Relaxed structures: β-Al1.25In0.25Ga0.5O3/β-Al1.25Ga0.75O3 on β-Al1.25Ga0.75O3(−201)

Each layer is strained to the substrate's lattice, and an alloy is one ordered cell. In a superlattice, the layers' middles were held while the interfaces relaxed.

Bulk beta-Al1.25In0.25Ga0.5O3, strained in its (-201) plane (Al1.25In0.25Ga0.5O3), relaxed in r2SCAN:
{"group": "Pm", "cell": {"a": 5.786, "b": 2.958, "c": 11.975, "beta": 102.62}, "sites": [["Al", "1a", 0.2968, 0, 0.0844], ["Al", "1a", 0.3434, 0, 0.6689], ["Al", "1a", 0.7062, 0, 0.9042], ["Al", "1b", 0.1652, 0.5, 0.8469], ["Al", "1b", 0.845, 0.5, 0.1433], ["Ga", "1b", 0.1939, 0.5, 0.417], ["Ga", "1b", 0.8052, 0.5, 0.6113], ["In", "1a", 0.6534, 0, 0.3402], ["O", "1a", 0.0444, 0, 0.1449], ["O", "1a", 0.2418, 0, 0.5093], ["O", "1a", 0.3951, 0, 0.8319], ["O", "1a", 0.6076, 0, 0.1542], ["O", "1a", 0.7692, 0, 0.5196], ["O", "1a", 0.9539, 0, 0.8384], ["O", "1b", 0.1235, 0.5, 0.684], ["O", "1b", 0.2629, 0.5, 0.0027], ["O", "1b", 0.401, 0.5, 0.3248], ["O", "1b", 0.5472, 0.5, 0.6748], ["O", "1b", 0.7396, 0.5, 0.9848], ["O", "1b", 0.9044, 0.5, 0.3146]]}

A superlattice of the two layers (30 Al, 15 Ga, 3 In and 72 O atoms), relaxed in r2SCAN:
120
Lattice="14.393 0 0 0 2.958 0 5.8556 0 27.8663" pbc="T T T"
O 3.193 0 0.928
O 12.803 0 0.934
O 10.445 1.479 0.929
O 5.537 1.479 0.952
O 8.086 0 1.139
O 0.806 1.479 1.225
Al 14.383 0 1.749
Ga 7.188 1.479 1.747
Ga 3.369 0 2.785
Ga 10.573 1.479 2.794
O 9.674 0 3.401
O 2.491 1.479 3.392
O 4.997 0 3.629
O 14.529 0 3.564
O 7.317 1.479 3.617
O 12.218 1.479 3.598
Al 12.884 0 4.546
Al 8.254 0 4.6
Al 1.097 1.479 4.602
Al 5.63 1.479 4.594
O 13.825 1.479 5.548
O 1.783 0 5.563
O 6.585 0 5.57
O 8.9 1.479 5.578
O 11.462 0 5.761
O 4.187 1.479 5.812
Al 3.369 0 6.355
Ga 10.558 1.479 6.355
Ga 6.758 0 7.422
Ga 13.951 1.479 7.412
O 13.05 0 8.004
O 5.861 1.479 7.99
O 3.515 0 8.159
O 8.386 0 8.237
O 10.694 1.479 8.219
O 15.6 1.479 8.196
Al 11.611 0 9.176
Al 16.259 0 9.15
Al 4.464 1.479 9.16
Al 9.013 1.479 9.207
O 2.813 1.479 10.092
O 5.137 0 10.167
O 9.949 0 10.161
O 12.246 1.479 10.159
O 14.84 0 10.376
O 7.548 1.479 10.392
Al 6.74 0 10.946
Ga 13.899 1.479 10.914
Ga 3.115 1.479 11.914
Ga 10.119 0 12.012
O 16.639 0 12.503
O 9.226 1.479 12.575
O 6.936 0 12.743
O 4.694 1.479 12.792
O 13.876 1.479 12.768
O 11.669 0 12.933
Al 5.312 0 13.758
In 15.023 0 13.809
Al 7.862 1.479 13.768
Al 12.268 1.479 13.908
O 6.224 1.479 14.714
O 8.491 0 14.787
O 13.154 0 14.939
O 3.899 0 14.985
O 10.831 1.479 15.079
O 15.703 1.479 15.073
Al 10.055 0 15.625
Ga 17.417 1.479 15.615
Ga 6.498 1.479 16.549
Al 13.434 0 16.72
O 5.614 0 17.139
O 12.64 1.479 17.237
O 10.315 0 17.413
O 8.078 1.479 17.435
O 17.278 1.479 17.453
O 14.953 0 17.595
Al 8.69 0 18.428
Al 11.248 1.479 18.415
In 4.017 0 18.501
Al 15.605 1.479 18.545
O 11.868 0 19.447
O 9.595 1.479 19.375
O 7.271 0 19.641
O 16.516 0 19.59
O 4.7 1.479 19.759
O 14.204 1.479 19.766
Al 13.43 0 20.302
Ga 6.415 1.479 20.299
Ga 9.869 1.479 21.212
Al 16.797 0 21.378
O 8.981 0 21.812
O 16.012 1.479 21.921
O 13.684 0 22.103
O 6.266 1.479 22.14
O 11.439 1.479 22.126
O 18.317 0 22.279
Al 12.063 0 23.111
Al 14.631 1.479 23.141
In 7.407 0 23.214
Al 18.973 1.479 23.224
O 15.264 0 24.131
O 12.963 1.479 24.122
O 5.509 0 24.287
O 10.652 0 24.319
O 8.118 1.479 24.462
O 17.592 1.479 24.477
Al 16.807 0 25.002
Ga 9.833 1.479 25.02
Ga 13.075 1.479 26.002
Al 5.781 0 26.075
O 12.155 0 26.608
O 19.386 1.479 26.621
O 17.008 0 26.813
O 14.708 1.479 26.829
O 7.36 0 26.896
O 9.813 1.479 26.873
Al 10.734 0 27.847
Al 15.367 0 27.804
Al 8.058 1.479 27.816
Al 17.98 1.479 27.827
